Relaxed structures: P63/mmc C(0001) on I4/mmm KrF2(112)

14 cells of C(0001) on 3 of KrF2(112), with [1-100] along [11-1]; the film is strained by +1.3% and −0.9% in the plane and +0.2% along its normal. The learned potential PET-MAD placed the film on the substrate, for up to three pairs of terminations. DFT then relaxed up to 6 Å on each side of the interface, with the rest of the substrate held and the rest of the film rigid, and the same atoms of each slab alone.

The interface (C112F54Kr27), relaxed in r2SCAN+rVV10:
193
Lattice="4.3079 0 0 0 17.0299 0 0 0 48" pbc="T T F"
F 3.311 0.076 7.326
F 3.311 5.753 7.326
F 3.311 11.43 7.326
Kr 1.926 0.078 8.611
Kr 1.926 5.755 8.611
Kr 1.926 11.431 8.611
F 1.137 2.919 9.676
F 1.137 8.595 9.676
F 1.137 14.272 9.676
F 0.528 0.074 9.914
F 0.528 5.751 9.914
F 0.528 11.428 9.914
Kr 4.082 2.903 11.025
Kr 4.082 8.58 11.025
Kr 4.082 14.256 11.025
F 2.843 0.055 11.85
F 2.843 5.732 11.85
F 2.843 11.408 11.85
F 2.732 2.885 12.359
F 2.732 8.562 12.359
F 2.732 14.239 12.359
Kr 1.549 0.028 13.252
Kr 1.549 5.705 13.252
Kr 1.549 11.382 13.252
F 0.708 2.838 14.261
F 0.708 8.515 14.261
F 0.708 14.192 14.261
F 0.261 0 14.652
F 0.261 5.677 14.652
F 0.261 11.353 14.652
Kr 3.573 2.838 15.524
Kr 3.573 8.515 15.524
Kr 3.573 14.192 15.524
F 2.578 0 16.396
F 2.578 5.677 16.396
F 2.578 11.353 16.396
F 2.131 2.838 16.787
F 2.131 8.515 16.787
F 2.131 14.192 16.787
Kr 1.136 0 17.66
Kr 1.136 5.677 17.66
Kr 1.136 11.353 17.66
F 0.14 2.838 18.532
F 0.14 8.515 18.532
F 0.14 14.192 18.532
F 4.001 0 18.922
F 4.001 5.677 18.922
F 4.001 11.353 18.922
Kr 3.006 2.838 19.795
Kr 3.006 8.515 19.795
Kr 3.006 14.192 19.795
F 2.01 0 20.667
F 2.01 5.677 20.667
F 2.01 11.353 20.667
F 1.564 2.838 21.058
F 1.564 8.515 21.058
F 1.564 14.192 21.058
Kr 0.596 5.647 21.938
Kr 0.589 11.331 21.929
Kr 0.599 17.02 21.942
F 3.902 14.171 22.831
F 3.917 8.462 22.851
F 4.025 2.8 23.033
F 3.483 5.629 23.21
F 3.472 11.316 23.197
F 3.488 16.998 23.217
Kr 2.483 8.472 24.099
Kr 2.475 14.146 24.088
Kr 2.629 2.794 24.325
F 1.515 5.595 24.98
F 1.513 11.292 24.968
F 1.515 17.015 24.977
F 1.056 8.472 25.369
F 1.054 14.12 25.366
F 1.253 2.801 25.65
Kr 0.078 5.739 26.227
Kr 0.074 11.29 26.221
Kr 0.076 16.848 26.22
F 2.937 16.665 27.442
F 2.946 5.896 27.459
F 2.935 11.284 27.454
C 2.37 0.352 30.232
C 3.8 0.352 30.233
C 0.216 1.568 30.223
C 1.647 1.567 30.224
C 2.37 2.784 30.222
C 3.8 2.785 30.221
C 0.215 4.002 30.227
C 1.646 4.001 30.227
C 2.369 5.217 30.239
C 3.799 5.217 30.24
C 0.215 6.433 30.235
C 1.646 6.434 30.233
C 3.8 7.65 30.226
C 2.37 7.65 30.226
C 0.215 8.866 30.222
C 1.647 8.867 30.223
C 2.37 10.083 30.222
C 3.8 10.083 30.223
C 0.216 11.3 30.221
C 1.646 11.299 30.219
C 2.369 12.516 30.217
C 3.8 12.516 30.218
C 0.215 13.732 30.213
C 1.647 13.732 30.213
C 2.37 14.949 30.215
C 3.799 14.949 30.215
C 0.215 16.165 30.225
C 1.646 16.166 30.223
C 0.922 0.369 33.605
C 2.353 0.37 33.605
C 0.2 1.586 33.605
C 3.077 1.586 33.605
C 0.923 2.803 33.606
C 2.353 2.802 33.606
C 0.199 4.019 33.607
C 3.076 4.019 33.607
C 0.922 5.235 33.608
C 2.353 5.235 33.608
C 0.199 6.452 33.608
C 3.076 6.452 33.608
C 0.922 7.668 33.607
C 2.353 7.668 33.607
C 0.199 8.884 33.606
C 3.076 8.884 33.606
C 0.923 10.101 33.606
C 2.353 10.101 33.605
C 0.199 11.317 33.605
C 3.076 11.317 33.605
C 0.923 12.534 33.605
C 2.353 12.534 33.605
C 0.2 13.75 33.604
C 3.077 13.75 33.604
C 0.922 14.967 33.605
C 2.353 14.966 33.604
C 0.199 16.183 33.605
C 3.076 16.183 33.605
C 2.454 0.364 36.961
C 3.886 0.364 36.96
C 0.3 1.58 36.961
C 1.732 1.58 36.96
C 2.454 2.797 36.961
C 3.886 2.797 36.96
C 0.3 4.013 36.961
C 1.732 4.013 36.96
C 2.454 5.23 36.961
C 3.886 5.23 36.96
C 0.3 6.446 36.961
C 1.732 6.446 36.96
C 2.454 7.663 36.961
C 3.886 7.663 36.96
C 0.3 8.879 36.961
C 1.732 8.879 36.96
C 2.454 10.095 36.961
C 3.886 10.095 36.96
C 0.3 11.312 36.961
C 1.732 11.312 36.96
C 2.454 12.528 36.961
C 3.886 12.528 36.96
C 0.3 13.745 36.961
C 1.732 13.745 36.96
C 2.454 14.961 36.961
C 3.886 14.961 36.96
C 0.3 16.177 36.961
C 1.732 16.177 36.96
C 1.082 0.354 40.465
C 2.514 0.354 40.465
C 0.361 1.571 40.465
C 3.236 1.571 40.465
C 1.082 2.787 40.465
C 2.514 2.787 40.465
C 0.361 4.004 40.465
C 3.236 4.003 40.465
C 1.082 5.22 40.465
C 2.514 5.22 40.465
C 0.361 6.436 40.465
C 3.236 6.436 40.465
C 1.082 7.653 40.465
C 2.514 7.653 40.465
C 0.361 8.869 40.465
C 3.236 8.869 40.465
C 1.082 10.086 40.465
C 2.514 10.086 40.465
C 0.361 11.302 40.465
C 3.236 11.302 40.465
C 1.082 12.518 40.465
C 2.514 12.518 40.465
C 0.361 13.735 40.465
C 3.236 13.735 40.465
C 1.082 14.951 40.465
C 2.514 14.951 40.465
C 0.361 16.168 40.465
C 3.236 16.168 40.465

The strained slab of P63/mmc C(0001) alone (C112), relaxed in r2SCAN+rVV10:
112
Lattice="4.3079 0 0 0 17.0299 0 0 0 24" pbc="T T F"
C 2.378 0.393 6.999
C 3.809 0.395 6.999
C 0.225 1.611 6.999
C 1.655 1.61 6.999
C 2.378 2.827 6.999
C 3.808 2.826 6.999
C 0.223 4.043 6.999
C 1.654 4.042 6.999
C 2.374 5.261 6.999
C 3.805 5.258 6.998
C 0.219 6.475 6.999
C 1.65 6.477 6.999
C 2.376 7.692 6.999
C 3.807 7.693 6.999
C 0.223 8.908 6.999
C 1.654 8.909 6.999
C 2.379 10.124 6.999
C 3.81 10.126 6.999
C 0.223 11.343 6.999
C 1.654 11.34 6.999
C 2.375 12.558 6.999
C 3.806 12.558 6.999
C 0.22 13.775 6.999
C 1.651 13.774 6.999
C 2.374 14.99 6.999
C 3.805 14.991 6.999
C 0.222 16.207 6.999
C 1.653 16.208 6.999
C 0.864 0.391 10.37
C 2.295 0.392 10.372
C 0.145 1.61 10.373
C 3.022 1.606 10.373
C 0.868 2.826 10.371
C 2.298 2.822 10.37
C 0.142 4.041 10.372
C 3.018 4.04 10.37
C 0.867 5.256 10.373
C 2.298 5.259 10.372
C 0.146 6.474 10.37
C 3.023 6.474 10.371
C 0.868 7.69 10.373
C 2.299 7.69 10.371
C 0.144 8.905 10.372
C 3.021 8.907 10.372
C 0.865 10.122 10.372
C 2.296 10.122 10.37
C 0.144 11.34 10.371
C 3.021 11.337 10.373
C 0.866 12.557 10.37
C 2.298 12.554 10.371
C 0.143 13.774 10.371
C 3.02 13.771 10.372
C 0.87 14.987 10.372
C 2.301 14.99 10.372
C 0.145 16.202 10.371
C 3.022 16.208 10.371
C 2.36 0.4 13.738
C 3.792 0.4 13.738
C 0.206 1.617 13.738
C 1.638 1.617 13.738
C 2.36 2.833 13.738
C 3.792 2.833 13.738
C 0.206 4.05 13.738
C 1.638 4.05 13.738
C 2.36 5.266 13.738
C 3.792 5.266 13.738
C 0.206 6.482 13.738
C 1.638 6.482 13.738
C 2.36 7.699 13.738
C 3.792 7.699 13.738
C 0.206 8.915 13.738
C 1.638 8.915 13.738
C 2.36 10.132 13.738
C 3.792 10.132 13.738
C 0.206 11.348 13.738
C 1.638 11.348 13.738
C 2.36 12.564 13.738
C 3.792 12.565 13.738
C 0.206 13.781 13.738
C 1.638 13.781 13.738
C 2.36 14.997 13.738
C 3.792 14.997 13.738
C 0.206 16.214 13.738
C 1.638 16.214 13.738
C 0.988 0.391 17.243
C 2.421 0.391 17.242
C 0.267 1.607 17.242
C 3.142 1.607 17.243
C 0.988 2.823 17.243
C 2.421 2.824 17.242
C 0.267 4.04 17.242
C 3.142 4.04 17.243
C 0.988 5.256 17.243
C 2.421 5.256 17.242
C 0.267 6.473 17.242
C 3.142 6.473 17.243
C 0.988 7.689 17.243
C 2.421 7.689 17.242
C 0.267 8.906 17.242
C 3.142 8.905 17.243
C 0.988 10.122 17.243
C 2.421 10.122 17.242
C 0.267 11.338 17.242
C 3.142 11.338 17.243
C 0.988 12.555 17.243
C 2.421 12.555 17.242
C 0.267 13.771 17.242
C 3.142 13.771 17.243
C 0.988 14.988 17.243
C 2.421 14.988 17.242
C 0.267 16.204 17.242
C 3.142 16.204 17.243
